Relaxed surfaces of CdGaSbSe (R3m)

Miller indices refer to the conventional cell with roughly a = 4.3 Å, c = 21.1 Å. A slab's termination, or an adsorbate's site, needn't be the most stable one. Unless it was free, the lattice is the bulk crystal's, which may come from another functional.

A (11-20) slab (7 Cd, 7 Ga, 7 Sb and 7 Se atoms), relaxed in r2SCAN+rVV10:
28
Lattice="7.4569 0 0 2.4856 7.08 0 0 0 27.2958" pbc="T T F"
Sb 2.336 4.162 6.859
Se 4.983 1.046 7.07
Ga 4.644 3.321 7.694
Cd 9.688 6.793 7.701
Ga 1.353 3.488 9.224
Cd 3.802 0.094 9.257
Se 1.307 1.023 9.38
Sb 6.322 4.391 9.367
Cd 0.056 0.034 11.532
Se 5.033 1.055 11.472
Ga 5.028 3.516 11.509
Sb 2.524 4.332 11.46
Cd 3.819 0.074 13.648
Se 1.318 1.032 13.648
Ga 1.308 3.488 13.648
Sb 6.285 4.371 13.648
Cd 0.056 0.034 15.764
Se 5.033 1.055 15.824
Ga 5.028 3.516 15.786
Sb 2.524 4.332 15.836
Se 1.307 1.023 17.915
Sb 6.322 4.391 17.929
Cd 3.802 0.094 18.039
Ga 1.353 3.488 18.072
Ga 4.644 3.321 19.602
Cd 9.688 6.793 19.595
Se 4.983 1.046 20.226
Sb 2.336 4.162 20.437

A (01-18) slab (7 Cd, 7 Ga, 7 Sb and 7 Se atoms), relaxed in r2SCAN+rVV10 with the first 12 atoms held:
28
Lattice="4.3053 0 0 0 12.2058 0 0 0 27.5422" pbc="T T F"
Ga 2.153 3.129 11.54
Sb 0 4.637 11.515
Cd 2.153 9.285 11.615
Se 0 10.872 11.701
Ga 0 0.091 13.703
Sb 2.153 1.6 13.678
Cd 0 6.248 13.778
Se 2.153 7.835 13.864
Sb 0 10.768 15.841
Cd 2.153 3.211 15.941
Ga 2.153 9.26 15.866
Se 0 4.798 16.027
Sb 0 10.929 6.848
Se 0 4.874 7.233
Ga 2.153 9.679 7.65
Cd 2.153 3.602 7.919
Ga 0 6.171 9.336
Sb 2.153 7.684 9.347
Cd 0 12.185 9.335
Se 2.153 1.623 9.581
Sb 2.153 7.739 18.013
Se 2.153 1.693 18.148
Ga 0 6.217 18.081
Cd 0 0.038 18.228
Ga 2.153 3.58 19.606
Cd 2.153 9.807 19.866
Sb 0 4.83 20.374
Se 0 11.096 20.578

A (1 0 -1 10) slab (14 Cd, 14 Ga, 14 Sb and 14 Se atoms), relaxed in r2SCAN+rVV10 with the first 24 atoms held:
56
Lattice="8.6105 0 0 0 14.3034 0 0 0 26.0212" pbc="T T F"
Cd 0 6.481 10.881
Cd 4.305 6.481 10.881
Ga 2.153 13.587 10.961
Ga 6.458 13.587 10.961
Se 0 9.131 11.251
Se 4.305 9.131 11.251
Sb 2.153 1.866 11.449
Sb 6.458 1.866 11.449
Cd 2.153 9.721 12.727
Cd 6.458 9.721 12.727
Ga 0 2.523 12.807
Ga 4.305 2.523 12.807
Se 2.153 12.371 13.096
Se 6.458 12.371 13.096
Sb 0 5.106 13.295
Sb 4.305 5.106 13.295
Cd 0 12.96 14.572
Cd 4.305 12.96 14.572
Ga 2.153 5.763 14.652
Ga 6.458 5.763 14.652
Se 0 1.307 14.942
Se 4.305 1.307 14.942
Sb 2.153 8.346 15.14
Sb 6.458 8.346 15.14
Se 4.305 2.951 7.309
Se 0 2.95 7.357
Sb 2.13 9.857 7.442
Sb 6.48 9.857 7.442
Ga 3.064 7.511 7.889
Ga 5.546 7.511 7.889
Cd 0 0.601 8.122
Cd 4.305 0.606 8.068
Cd 2.172 3.202 8.946
Cd 6.438 3.202 8.946
Ga 0 10.079 8.986
Ga 4.305 10.216 8.976
Se 2.135 5.885 9.389
Se 6.476 5.885 9.389
Sb 0 12.723 9.668
Sb 4.305 12.782 9.68
Cd 2.169 1.7 16.525
Cd 6.442 1.7 16.525
Ga 4.305 8.761 16.627
Ga 0 8.938 16.639
Se 2.124 4.446 16.76
Se 6.487 4.446 16.76
Sb 4.305 11.406 16.877
Sb 0 11.656 17.039
Cd 4.305 5.62 17.711
Cd 0 5.75 17.704
Ga 2.281 12.724 17.842
Ga 6.329 12.724 17.842
Se 4.305 7.864 18.788
Se 0 7.991 18.784
Sb 2.854 0.64 19.027
Sb 5.756 0.64 19.027

A (0001) slab (4 Cd, 4 Ga, 4 Sb and 4 Se atoms), relaxed in r2SCAN+rVV10 with the first 6 atoms held:
16
Lattice="4.3053 0 0 0 7.4569 0 0 0 28.5399" pbc="T T F"
Sb 0 2.486 11.492
Sb 2.153 6.214 11.492
Cd 0 2.486 14.27
Cd 2.153 6.214 14.27
Se 0 0 15.261
Se 2.153 3.728 15.261
Cd 0 7.375 8.035
Se 2.153 1.422 8.149
Se 0 4.842 8.135
Ga 0 4.952 10.473
Ga 2.153 1.26 10.557
Ga 0 0.107 17.675
Ga 2.153 3.726 17.729
Sb 2.153 1.259 18.738
Sb 0 5.065 18.671
Cd 2.153 6.25 20.248

A (11-20) slab (10 Cd, 10 Ga, 10 Sb and 10 Se atoms), relaxed in r2SCAN+rVV10 with the first 8 atoms held:
40
Lattice="7.4569 0 0 2.4856 7.08 0 0 0 33.7537" pbc="T T F"
Cd 7.457 0.003 15.801
Se 4.971 0.994 15.801
Ga 4.971 3.451 15.801
Sb 2.486 4.306 15.801
Cd 3.728 0.003 17.953
Se 1.243 0.994 17.953
Ga 1.243 3.451 17.953
Sb 6.214 4.306 17.953
Sb 2.288 4.12 6.859
Se 4.925 0.995 7.069
Ga 4.592 3.27 7.7
Cd 9.633 6.749 7.708
Ga 1.299 3.445 9.22
Cd 3.741 0.043 9.253
Se 1.249 0.981 9.39
Sb 6.266 4.341 9.375
Se 4.973 1.007 11.467
Ga 4.972 3.468 11.519
Sb 2.471 4.294 11.45
Cd 2.486 7.076 11.549
Cd 3.749 0.016 13.626
Ga 1.253 3.453 13.631
Se 1.258 0.996 13.668
Sb 6.226 4.317 13.662
Cd 0.021 0.016 20.127
Se 4.987 0.996 20.086
Ga 4.982 3.453 20.123
Sb 2.498 4.317 20.092
Ga 1.243 3.468 22.235
Cd 6.215 7.076 22.205
Se 1.245 1.007 22.286
Sb 6.2 4.294 22.304
Se 4.978 0.981 24.363
Sb 2.538 4.341 24.378
Cd 7.469 0.043 24.501
Ga 5.027 3.445 24.534
Cd 5.905 6.749 26.046
Ga 8.321 3.27 26.053
Se 1.197 0.995 26.684
Sb 6.017 4.12 26.895
